Relaxed point defects in Y5Ni10Al2 (Imm2)

Each is one defect in a periodic cell, named by the atoms that it adds and removes. Nearby atoms may have rearranged, and its site needn't be the most stable one. Unless it was free, the lattice is the bulk crystal's, which may come from another functional.

One interstitial He atom (Al2HeNi10Y5), relaxed in r2SCAN with the lattice free:
18
Lattice="5.1879 0 0.0003 2.5934 7.4944 -3.5653 0.0023 -14.9888 14.2618" pbc="T T T"
Ni 5.332 6.253 -2.468
Y 2.741 5.551 -2.139
Ni 1.487 2.657 -0.974
Ni 3.993 2.658 -0.975
He 0.149 -0.012 0.058
Ni 2.739 1.218 1.097
Y 5.336 1.92 1.427
Ni 3.971 -0.012 2.935
Ni 6.69 -0.012 2.939
Y 2.739 -2.437 3.626
Al 5.334 -3.786 4.406
Ni 5.328 -1.273 4.538
Y 5.334 -5.081 7.192
Ni 2.735 -6.245 8.103
Y 5.333 -7.506 9.372
Ni 1.4 -10.176 9.721
Ni 4.082 -10.175 9.722
Al 5.335 -11.226 11.537
